Relaxed structures: Pmc21 AlInN2(100) [wurtzite (11-20)] on Fm-3m LiF(100)

1 cell of AlInN2(100) on 4 of LiF(100), with [010] along [011]; the film is strained by +4.5% and −2.6% in the plane and −0.1% along its normal. The learned potential PET-MAD placed the film on the substrate, for up to three pairs of terminations. DFT then relaxed up to 6 Å on each side of the interface, with the rest of the substrate held and the rest of the film rigid, and the same atoms of each slab alone.

The interface (12 Al, 36 F, 12 In, 36 Li and 24 N atoms), relaxed in r2SCAN+rVV10:
120
Lattice="5.6093 0 0 0 5.6093 0 0 0 50.4" pbc="T T F"
F 1.407 1.402 7.13
F 4.212 1.402 7.13
F 1.407 4.207 7.13
F 4.212 4.207 7.13
Li 0.002 2.803 7.212
Li 2.806 2.803 7.212
Li 0.002 5.607 7.212
Li 2.806 5.607 7.212
Li 1.407 1.404 9.146
Li 4.211 1.404 9.146
Li 1.407 4.209 9.146
Li 4.211 4.209 9.146
F 0.003 0 9.156
F 2.807 0 9.156
F 0.003 2.804 9.156
F 2.807 2.804 9.156
Li 0 0 11.146
Li 2.805 0 11.146
F 1.402 1.402 11.146
F 4.207 1.402 11.146
Li 0 2.805 11.146
Li 2.805 2.805 11.146
F 1.402 4.207 11.146
F 4.207 4.207 11.146
F 0 0 13.129
F 2.805 0 13.129
Li 1.402 1.402 13.129
Li 4.207 1.402 13.129
F 0 2.805 13.129
F 2.805 2.805 13.129
Li 1.402 4.207 13.129
Li 4.207 4.207 13.129
Li 0 0 15.112
Li 2.805 0 15.112
F 1.402 1.402 15.112
F 4.207 1.402 15.112
Li 0 2.805 15.112
Li 2.805 2.805 15.112
F 1.402 4.207 15.112
F 4.207 4.207 15.112
F 0 0 17.095
F 2.805 0 17.095
Li 1.402 1.402 17.095
Li 4.207 1.402 17.095
F 0 2.805 17.095
F 2.805 2.805 17.095
Li 1.402 4.207 17.095
Li 4.207 4.207 17.095
Li 0.003 0 19.084
Li 2.8 0.001 19.085
F 1.399 1.406 19.075
F 4.211 1.401 19.079
Li 2.808 2.806 19.085
Li 5.605 2.804 19.085
F 1.399 4.205 19.079
F 4.21 4.21 19.075
Li 1.399 1.417 20.983
Li 4.208 4.221 20.983
F 2.795 0.007 21.075
Li 4.208 1.39 21.112
F 2.815 2.811 21.076
F 5.599 2.802 21.108
Li 1.4 4.196 21.111
F 0.01 5.606 21.109
F 4.145 1.381 22.938
F 1.465 4.185 22.937
Li 2.763 0.048 23.257
Li 2.846 2.853 23.252
Li 5.48 2.657 23.373
Li 0.13 5.462 23.371
F 1.518 1.593 23.773
F 4.093 4.398 23.774
N 4.93 2.404 25.383
N 0.685 5.208 25.382
Al 0.815 1.394 25.588
Al 4.8 4.199 25.589
In 3.831 1.447 26.941
In 1.784 4.25 26.94
N 1.786 2.037 27.044
N 3.828 4.844 27.044
N 4.846 2.338 28.637
N 0.773 5.136 28.638
Al 0.909 1.45 28.666
Al 4.705 4.264 28.669
In 3.801 1.453 30.289
N 1.734 2.008 30.289
In 1.816 4.232 30.288
N 3.879 4.847 30.288
Al 0.903 1.446 31.931
N 4.839 2.349 31.932
Al 4.703 4.274 31.931
N 0.771 5.128 31.931
In 3.801 1.453 33.575
N 1.734 2.008 33.575
In 1.816 4.232 33.574
N 3.879 4.847 33.574
Al 0.903 1.446 35.217
N 4.839 2.349 35.218
Al 4.703 4.274 35.217
N 0.771 5.128 35.217
In 3.801 1.453 36.861
N 1.734 2.008 36.861
In 1.816 4.232 36.86
N 3.879 4.847 36.859
Al 0.903 1.446 38.503
N 4.839 2.349 38.504
Al 4.703 4.274 38.503
N 0.771 5.128 38.503
In 3.794 1.448 40.135
N 1.723 2.022 40.133
In 1.812 4.244 40.138
N 3.882 4.835 40.136
Al 0.902 1.475 41.799
N 4.838 2.354 41.82
Al 4.705 4.281 41.801
N 0.767 5.157 41.82
In 3.683 1.335 43.303
N 1.75 2.085 43.349
In 1.917 4.138 43.305
N 3.851 4.892 43.351

The strained slab of Pmc21 AlInN2(100) [wurtzite (11-20)] alone (12 Al, 12 In and 24 N atoms), relaxed in r2SCAN+rVV10:
48
Lattice="5.6093 0 0 0 5.6093 0 0 0 32" pbc="T T F"
N 4.87 2.415 6.994
N 0.752 5.219 6.993
Al 0.704 1.381 7.28
Al 4.918 4.186 7.281
In 3.779 1.464 8.569
In 1.843 4.268 8.569
N 1.743 2.052 8.687
N 3.878 4.859 8.686
Al 0.898 1.452 10.317
N 4.832 2.337 10.278
Al 4.723 4.266 10.32
N 0.792 5.134 10.28
In 3.805 1.451 11.935
N 1.737 2.006 11.934
In 1.82 4.231 11.934
N 3.882 4.845 11.933
Al 0.906 1.445 13.577
N 4.842 2.348 13.578
Al 4.706 4.272 13.577
N 0.774 5.127 13.576
In 3.805 1.451 15.22
N 1.737 2.006 15.22
In 1.82 4.231 15.22
N 3.882 4.845 15.219
Al 0.906 1.445 16.863
N 4.842 2.348 16.863
Al 4.706 4.272 16.863
N 0.774 5.127 16.862
In 3.805 1.451 18.506
N 1.737 2.006 18.506
In 1.82 4.231 18.506
N 3.882 4.845 18.505
Al 0.906 1.445 20.148
N 4.842 2.348 20.149
Al 4.706 4.272 20.148
N 0.774 5.127 20.148
In 3.798 1.446 21.78
N 1.726 2.021 21.779
In 1.815 4.243 21.784
N 3.885 4.834 21.782
Al 0.905 1.474 23.445
Al 4.708 4.28 23.447
N 4.841 2.353 23.465
N 0.77 5.156 23.465
In 3.686 1.333 24.948
N 1.753 2.084 24.994
In 1.921 4.137 24.95
N 3.854 4.891 24.996

The interface (12 Al, 36 F, 12 In, 36 Li and 24 N atoms), relaxed in r2SCAN+rVV10:
120
Lattice="5.6093 0 0 0 5.6093 0 0 0 50.4" pbc="T T F"
F 1.407 1.402 6.997
F 4.212 1.402 6.997
F 1.407 4.207 6.997
F 4.212 4.207 6.997
Li 0.002 2.803 7.08
Li 2.806 2.803 7.08
Li 0.002 5.607 7.08
Li 2.806 5.607 7.08
F 0.003 0 9.024
F 2.807 0 9.024
Li 1.407 1.404 9.013
Li 4.211 1.404 9.013
F 0.003 2.804 9.024
F 2.807 2.804 9.024
Li 1.407 4.209 9.013
Li 4.211 4.209 9.013
Li 0 0 11.013
Li 2.805 0 11.013
F 1.402 1.402 11.013
F 4.207 1.402 11.013
Li 0 2.805 11.013
Li 2.805 2.805 11.013
F 1.402 4.207 11.013
F 4.207 4.207 11.013
F 0 0 12.996
F 2.805 0 12.996
Li 1.402 1.402 12.996
Li 4.207 1.402 12.996
F 0 2.805 12.996
F 2.805 2.805 12.996
Li 1.402 4.207 12.996
Li 4.207 4.207 12.996
Li 0 0 14.979
Li 2.805 0 14.979
F 1.402 1.402 14.979
F 4.207 1.402 14.979
Li 0 2.805 14.979
Li 2.805 2.805 14.979
F 1.402 4.207 14.979
F 4.207 4.207 14.979
F 0 0 16.962
F 2.805 0 16.962
Li 1.402 1.402 16.962
Li 4.207 1.402 16.962
F 0 2.805 16.962
F 2.805 2.805 16.962
Li 1.402 4.207 16.962
Li 4.207 4.207 16.962
Li 2.803 0.003 18.934
Li 0 2.808 18.936
F 1.4 1.403 18.953
F 4.21 1.403 18.951
Li 2.803 2.8 18.964
F 1.406 4.207 18.953
F 4.205 4.207 18.951
Li 0.001 5.606 18.963
F 2.808 0.012 20.923
Li 4.22 1.401 20.944
F 2.809 2.795 20.945
F 5.606 2.817 20.923
Li 4.196 4.209 20.939
F 5.608 5.6 20.941
Li 1.385 1.406 20.951
Li 1.417 4.211 20.956
Li 2.858 0.037 22.743
Li 5.56 2.844 22.745
F 1.335 1.43 23.008
F 4.23 1.393 23.004
F 1.468 4.226 22.99
F 4.186 4.205 23.019
Li 2.84 2.708 23.305
Li 5.594 5.506 23.32
In 0.572 1.881 25.486
N 2.513 2.631 25.466
In 2.317 4.685 25.493
N 0.374 5.434 25.468
N 3.47 0.096 26.985
Al 3.354 2.024 27.011
N 5.029 2.898 26.982
Al 5.144 4.826 27.013
In 0.452 1.979 28.662
N 2.526 2.573 28.68
In 2.439 4.792 28.668
N 0.362 5.369 28.682
N 3.481 0.087 30.309
Al 3.345 2.011 30.308
N 5.022 2.866 30.308
Al 5.154 4.794 30.308
In 0.458 1.97 31.951
N 2.521 2.585 31.95
In 2.443 4.8 31.952
N 0.376 5.355 31.951
N 3.481 0.087 33.595
Al 3.345 2.011 33.594
N 5.022 2.866 33.594
Al 5.154 4.794 33.594
In 0.458 1.97 35.237
N 2.521 2.585 35.236
In 2.443 4.8 35.238
N 0.376 5.355 35.237
N 3.481 0.087 36.881
Al 3.345 2.011 36.88
N 5.022 2.866 36.879
Al 5.154 4.794 36.88
In 0.458 1.97 38.523
N 2.521 2.585 38.522
In 2.443 4.8 38.523
N 0.376 5.355 38.523
Al 3.361 2.005 40.132
Al 5.147 4.8 40.135
N 3.469 0.074 40.178
N 5.041 2.87 40.175
N 2.511 2.604 41.766
N 0.385 5.407 41.767
In 0.483 2.017 41.888
In 2.413 4.821 41.886
Al 3.556 1.933 43.16
Al 4.95 4.738 43.162
N 3.511 0.164 43.451
N 4.995 2.968 43.453

The strained slab of Pmc21 AlInN2(100) [wurtzite (11-20)] alone (12 Al, 12 In and 24 N atoms), relaxed in r2SCAN+rVV10:
48
Lattice="5.6093 0 0 0 5.6093 0 0 0 32" pbc="T T F"
In 0.55 1.876 7.028
N 2.491 2.619 7.005
In 2.352 4.681 7.031
N 0.411 5.423 7.006
N 3.492 0.091 8.53
N 5.02 2.894 8.529
Al 3.347 2.016 8.553
Al 5.164 4.818 8.554
In 0.454 1.97 10.204
N 2.527 2.564 10.226
In 2.45 4.784 10.209
N 0.373 5.361 10.229
N 3.487 0.079 11.853
Al 3.351 2.003 11.852
N 5.028 2.857 11.852
Al 5.16 4.785 11.852
In 0.465 1.962 13.495
N 2.527 2.576 13.494
In 2.45 4.791 13.496
N 0.382 5.346 13.495
N 3.487 0.079 15.139
Al 3.351 2.003 15.138
N 5.028 2.857 15.137
Al 5.16 4.785 15.138
In 0.465 1.962 16.781
N 2.527 2.576 16.78
In 2.45 4.791 16.782
N 0.382 5.346 16.781
N 3.487 0.079 18.424
Al 3.351 2.003 18.424
N 5.028 2.857 18.423
Al 5.16 4.785 18.424
In 0.465 1.962 20.067
N 2.527 2.576 20.066
In 2.45 4.791 20.067
N 0.382 5.346 20.067
N 3.475 0.065 21.722
Al 3.367 1.996 21.676
N 5.048 2.862 21.719
Al 5.153 4.792 21.679
N 2.517 2.595 23.31
N 0.392 5.398 23.311
In 0.489 2.008 23.431
In 2.42 4.812 23.43
Al 3.562 1.925 24.704
Al 4.957 4.73 24.706
N 3.518 0.155 24.995
N 5.002 2.96 24.997
